Relaxed structures: amorphous Fe55Ni35B10

A learned potential made each cell by melting and quenching, and DFT then relaxed it at 0 K.

A cell of the glass, with its volume free (10 B, 55 Fe and 35 Ni atoms), relaxed in r2SCAN:
100
Lattice="10.2923 0 0 0 10.2923 0 0 0 10.2923" pbc="T T T"
Ni 8.804 7.614 0.041
Ni 4.359 8.747 0.202
B 1.074 5.667 0.505
Ni 3.044 1.804 0.632
Fe 6.168 3.183 0.696
Ni 3.319 6.588 0.925
Fe 5.049 0.559 1.009
B 7.364 6.791 1.04
Ni 1.054 7.512 0.984
Fe 1.964 3.889 1.127
B 0.041 2.715 1.175
Fe 1.814 9.926 1.24
Fe 7.508 1.219 1.341
Fe 9.709 0.57 1.405
Fe 7.106 9.048 1.484
Fe 8.534 3.452 1.657
Fe 9.472 5.798 1.662
Fe 5.48 7.23 1.888
Fe 6.798 5.121 2.103
Fe 9.719 8.466 2.197
B 3.155 0.868 2.429
Ni 1.345 1.828 2.445
Ni 4.388 2.642 2.432
Fe 4.314 4.996 2.351
Fe 3.608 8.932 2.367
Fe 1.701 5.787 2.593
B 6.507 0.327 2.828
Fe 0.201 3.906 3.144
Fe 7.869 7.214 3.214
Ni 6.7 2.534 3.255
Ni 1.469 8.051 3.355
Fe 8.335 9.836 3.437
Fe 9.062 1.842 3.472
Ni 4.743 0.521 3.561
Ni 2.544 3.626 3.602
Ni 3.589 6.939 3.648
B 5.621 4.086 3.711
Fe 0.652 10.223 3.714
Fe 5.758 8.71 3.754
Fe 8.158 4.537 3.959
Ni 9.99 6.242 4.04
Fe 5.978 6.158 4.272
Ni 2.715 1.328 4.446
Ni 3.215 9.256 4.669
Fe 6.874 0.826 4.897
Ni 0.56 2.161 4.904
Fe 4.697 2.462 5.003
Ni 4.154 4.833 4.978
Ni 1.772 5.483 4.963
Fe 9.803 8.343 4.996
Ni 7.435 8.699 5.424
Ni 9.943 4.325 5.535
Fe 9.261 0.271 5.679
Fe 6.462 3.99 5.7
Fe 4.512 7.466 5.747
Ni 1.853 7.685 5.74
Fe 7.917 6.352 5.803
Fe 8.332 2.501 5.865
Fe 2.282 3.37 5.995
Fe 5.085 10.052 5.997
Ni 1.397 0.137 6.071
Fe 10.116 6.517 6.635
Ni 3.376 1.272 7.006
Ni 5.955 1.887 7.001
Ni 5.672 5.746 7.018
Ni 3.204 5.761 6.965
Ni 4.329 3.609 7.207
Ni 7.384 0.063 7.263
Fe 0.216 2.479 7.332
Fe 6.217 8.124 7.336
Fe 3.275 8.984 7.257
Ni 1.048 4.767 7.524
Fe 0.741 8.779 7.582
B 1.721 6.893 7.716
B 7.95 2.199 7.825
Fe 8.87 4.322 7.755
Fe 8.724 8.372 7.779
B 1.46 0.777 7.97
Fe 9.581 0.539 8.12
Ni 7.712 6.314 8.25
Fe 6.514 3.819 8.527
B 4.48 5.074 8.55
Fe 4.358 7.239 8.613
Fe 5.152 9.946 8.567
Fe 2.304 2.909 8.657
Fe 4.535 2.03 9.076
Ni 0.165 6.545 9.07
Ni 2.776 0.132 9.25
Fe 6.715 1.327 9.311
Fe 2.473 5.521 9.267
Fe 2.3 8.087 9.415
Fe 8.774 2.457 9.736
Ni 6.538 7.965 9.715
Fe 0.17 4.12 9.765
Fe 0.152 9.31 9.84
Ni 8.136 9.906 9.786
Fe 0.838 1.56 9.927
Fe 8.075 4.986 10.143
Fe 5.676 5.751 10.196
Ni 4.043 4.009 10.266

A cell of the glass, with its volume free (10 B, 55 Fe and 35 Ni atoms), relaxed in r2SCAN:
100
Lattice="10.3072 0 0 0 10.3072 0 0 0 10.3072" pbc="T T T"
Fe 6.033 4.339 0.032
Fe 1.258 6.345 0.105
Fe 8.708 2.738 0.343
Ni 2.559 4.291 0.591
Ni 0.805 2.175 0.739
Fe 4.173 2.551 0.968
Fe 2.105 0.287 1.161
Fe 6.431 6.619 1.225
Ni 8.524 8.631 1.335
Ni 0.73 8.445 1.431
Fe 5.05 0.25 1.505
Ni 9.198 6.425 1.465
Fe 0.369 4.484 1.727
Fe 3.455 8.421 1.691
Ni 7.59 0.606 1.772
Fe 7.708 4.525 1.826
Ni 4.714 4.719 1.991
Fe 9.881 0.2 2.106
Ni 6.316 2.661 2.159
Fe 2.767 6.064 2.154
B 0.747 6.551 2.191
Fe 6.215 8.78 2.28
Ni 9.129 2.608 2.67
Fe 2.48 3.528 2.809
Ni 3.408 1.095 2.863
Ni 1.045 1.679 3.203
Fe 7.588 6.869 3.304
Fe 4.941 6.962 3.421
Ni 10.168 7.615 3.584
Fe 1.412 9.578 3.597
B 0.351 3.52 3.653
Fe 9.101 4.908 3.726
Fe 8.243 9.146 3.717
Fe 6.296 4.873 3.788
Fe 4.101 9.313 3.846
Ni 6.076 0.52 3.85
Ni 4.624 2.912 3.89
Fe 1.209 5.458 3.981
Ni 2.499 7.469 4.065
Fe 8.907 0.901 4.362
Fe 7.27 2.693 4.361
Fe 3.834 5.118 4.502
Fe 6.274 8.437 4.859
Fe 3.097 1.234 5.117
Fe 1.768 3.299 5.116
Ni 0.81 0.826 5.372
Ni 9.626 2.803 5.442
Fe 8.814 6.82 5.371
Ni 9.606 9.216 5.683
Fe 7.991 4.612 5.845
Ni 2.369 9.219 5.806
Fe 5.371 1.791 5.895
Ni 5.608 4.058 5.932
Ni 0.861 7.332 5.921
Ni 0.058 4.903 6.047
Fe 4.046 7.464 5.994
Ni 4.792 9.897 6.002
Fe 7.364 0.104 6.103
Fe 6.328 6.403 6.065
Fe 2.329 5.593 6.229
B 7.796 8.242 6.406
Fe 3.479 3.478 6.685
Ni 7.372 2.434 6.937
B 1.854 0.507 6.986
B 9.619 7.759 7.15
Fe 9.815 0.952 7.278
Ni 1.148 2.705 7.388
Ni 3.617 1.281 7.472
Ni 6.067 8.446 7.528
Ni 4.477 5.507 7.721
Fe 0.791 9.127 7.746
Fe 9.196 3.628 7.924
Fe 6.788 4.723 7.923
Fe 8.059 6.722 7.93
Fe 3.569 9.326 7.959
Ni 5.92 0.494 8.087
Ni 0.156 5.995 8.08
Fe 2.373 7.184 8.089
Fe 8.441 9.305 8.073
B 4.434 7.443 8.287
Fe 5.21 2.86 8.42
Fe 2.26 4.844 8.529
Fe 8.173 1.242 8.869
Fe 1.672 0.75 8.985
B 10.239 2.042 9.143
B 7.335 3.18 9.053
Ni 2.875 2.704 9.212
Fe 6.149 6.671 9.211
B 4.121 4.327 9.514
Fe 9.824 7.84 9.475
Ni 0.41 4.03 9.647
Ni 4.044 0.613 9.765
Ni 8.476 5.176 9.816
Fe 2.134 8.767 9.876
Ni 4.791 8.624 9.965
Fe 7.014 9.331 10.024
Fe 9.93 10.271 10.014
Fe 3.901 6.319 10.185
B 7.963 7.21 10.168
Fe 6.322 1.717 10.26

A cell of the glass, with its volume free (10 B, 55 Fe and 35 Ni atoms), relaxed in r2SCAN:
100
Lattice="10.3106 0 0 0 10.3106 0 0 0 10.3106" pbc="T T T"
Ni 4.827 0.582 0.199
Fe 2.773 5.966 0.348
Fe 7.297 7.624 0.333
Fe 9.441 8.824 0.252
Ni 8.999 3.898 0.536
Ni 4.887 7.097 0.542
Ni 1.125 7.635 0.501
Fe 6.516 5.157 0.792
Fe 7.063 0.029 0.926
Ni 0.475 1.999 0.943
Ni 4.861 3.008 0.89
Fe 9.397 6.357 1.367
Fe 1.301 10.006 1.416
B 3.466 10.267 1.469
Fe 0.861 4.214 1.598
Fe 7.234 2.664 1.666
Ni 9.241 0.447 1.807
Fe 2.696 1.982 1.803
Fe 3.249 4.424 2.113
Fe 5.268 9.066 2.141
Fe 2.79 8.275 2.226
Ni 8.135 8.618 2.293
Fe 5.16 1.305 2.573
Ni 1.447 6.234 2.642
Ni 0.128 8.336 2.616
Fe 4.309 6.393 2.663
Fe 6.692 6.78 2.7
Fe 8.038 4.743 2.772
Fe 9.448 2.851 2.875
Fe 5.628 4.112 2.904
Ni 0.758 1.184 3.239
B 10.091 5.026 3.27
Fe 3.111 0.275 3.425
Ni 7.451 1.084 3.441
Ni 3.482 2.869 3.792
Fe 8.894 6.71 3.839
B 3.793 8.821 4.056
B 7.608 3.078 4.155
Fe 1.197 3.657 4.168
Ni 9.416 9.929 4.213
Fe 7.259 9.064 4.336
Fe 1.464 9.163 4.356
Ni 2.905 7.106 4.475
Ni 5.313 7.66 4.491
Fe 5.258 10.233 4.62
Ni 4.259 5.042 4.685
Ni 5.687 2.678 4.787
Fe 6.731 5.127 4.919
Fe 0.707 6.115 4.914
B 3.897 1.437 5.012
Fe 9.378 1.794 5.079
Fe 9.17 4.296 5.15
Ni 1.863 1.424 5.216
Fe 9.792 8.083 5.661
Fe 7.117 0.921 5.798
Ni 7.321 7.398 5.834
B 8.877 6.199 5.854
Ni 3.075 3.287 6.137
B 1.489 4.608 6.059
Fe 3.274 9.868 6.098
Fe 7.406 3.08 6.537
Ni 2.865 5.905 6.533
Fe 5.216 6.52 6.518
Fe 1.728 7.948 6.456
Fe 0.515 0.052 6.569
Fe 0.479 2.953 6.61
Ni 8.426 9.609 6.617
Ni 4.874 1.53 6.693
Fe 5.874 9.214 6.824
Fe 5.091 4.21 7.115
Fe 7.526 5.301 7.227
Fe 0.046 5.859 7.319
Ni 9.018 1.452 7.629
Fe 2.281 1.555 7.71
Ni 3.951 7.946 7.891
Fe 2.188 4.322 8.145
Fe 7.994 7.601 8.078
Ni 10.188 8.468 8.115
Fe 9.165 3.851 8.229
Ni 4.16 0 8.315
B 3.768 5.995 8.302
Fe 6.541 1.1 8.377
Fe 1.983 9.427 8.362
Ni 1.859 6.909 8.635
Fe 5.955 6.364 8.801
Fe 4.434 2.424 8.884
Ni 8.12 9.783 8.944
Ni 0.571 2.644 9.054
Fe 6.783 3.638 9.191
Fe 0.146 0.354 9.334
B 10.079 6.978 9.419
Fe 5.834 8.97 9.362
Fe 8.39 5.743 9.497
Ni 4.481 4.739 9.619
Ni 0.525 5.144 9.738
Ni 2.479 0.889 9.997
Fe 8.505 1.716 10.059
Fe 3.359 8.78 10.245
B 6.316 1.883 10.294
Ni 2.5 3.408 10.264

A cell of the glass, with its volume free (10 B, 55 Fe and 35 Ni atoms), relaxed in r2SCAN:
100
Lattice="10.3206 0 0 0 10.3206 0 0 0 10.3206" pbc="T T T"
Ni 0.77 2.876 0.065
Fe 3.753 9.211 0.113
Fe 5.312 0.788 0.215
Ni 4.934 5.136 0.328
Fe 1.601 5.424 0.267
Ni 2.888 1.538 0.384
Fe 9.567 4.985 0.42
Fe 1.571 8.162 0.431
Fe 9.4 1.352 0.5
Fe 7.227 4.626 0.777
Ni 9.972 7.114 0.942
Fe 7.775 10.005 0.983
Ni 7.238 2.16 1.101
B 2.048 10.075 1.156
B 6.125 6.535 1.415
Fe 3.864 7.184 1.618
B 8.545 8.197 1.732
Fe 6.003 8.622 1.714
Fe 10.218 9.558 1.741
Fe 4.851 2.833 1.757
Fe 1.029 1.33 2.112
Fe 9.139 3.271 2.117
Ni 3.309 4.78 2.102
Ni 1.061 3.953 2.168
Fe 3.751 0.409 2.253
Ni 8.017 6.326 2.356
Fe 1.489 6.414 2.518
Fe 6.21 0.548 2.629
Ni 5.726 5.019 2.639
Fe 2.142 8.849 2.754
Fe 8.853 1.081 3.033
Ni 2.85 2.665 3.089
Fe 6.725 2.852 3.31
Fe 9.994 7.648 3.44
Ni 8.074 9.162 3.418
Ni 6.162 7.159 3.689
Fe 9.788 4.901 3.772
Fe 4.237 8.921 3.776
Fe 4.027 6.211 3.864
B 6.188 9.242 4.045
Fe 0.624 2.378 4.238
Ni 1.936 4.777 4.247
Fe 0.424 9.852 4.202
Ni 2.446 0.675 4.342
Fe 4.782 1.428 4.33
Ni 7.455 4.899 4.285
Fe 4.49 3.803 4.388
B 0.575 6.361 4.705
Ni 2.241 7.392 4.718
Fe 8.625 2.759 4.774
Fe 7.085 0.736 5.003
B 9.071 8.565 5.13
Ni 7.159 8.296 5.524
Ni 8.929 6.554 5.57
Ni 6.314 3.029 5.783
Ni 4.677 7.516 5.793
Ni 9.271 0.076 5.933
Ni 5.197 9.863 5.893
Ni 3.535 5.299 5.995
Fe 6.072 5.574 6.019
Fe 2.887 9.388 6.018
Fe 2.264 3.304 6.068
Ni 0.507 8.248 6.19
Ni 3.624 1.476 6.381
Ni 10.295 2.912 6.49
Fe 0.591 5.404 6.475
Ni 1.26 0.733 6.573
Fe 8.35 4.354 6.658
Ni 8.05 1.883 7.028
Fe 2.545 7.114 7.044
Ni 7.075 9.836 7.295
Fe 4.536 3.582 7.545
Fe 8.878 8.23 7.507
Fe 5.599 1.304 7.693
Fe 6.642 7.331 7.677
B 0.102 9.847 7.745
B 6.743 3.233 7.757
B 8.813 0.073 7.95
Fe 4.594 6.024 7.988
Ni 4.462 8.527 7.994
Ni 2.404 4.939 8.128
Fe 2.091 2.316 8.307
Fe 1.827 8.912 8.346
Ni 10.013 1.599 8.437
Fe 8.74 5.902 8.445
Ni 3.46 0.325 8.495
Fe 0.249 4.176 8.52
Ni 6.572 5.05 8.653
Fe 0.594 6.836 8.709
B 4.114 2.056 9.135
Fe 7.532 1.055 9.234
Fe 8.395 3.326 9.287
Fe 6.365 9.278 9.419
Fe 3.078 6.942 9.478
Fe 5.85 3.022 9.662
Fe 9.454 9.05 9.703
Fe 1.095 0.292 9.777
Ni 5.414 7.267 9.922
Fe 3.252 3.76 9.997
Fe 7.736 7.199 10.283
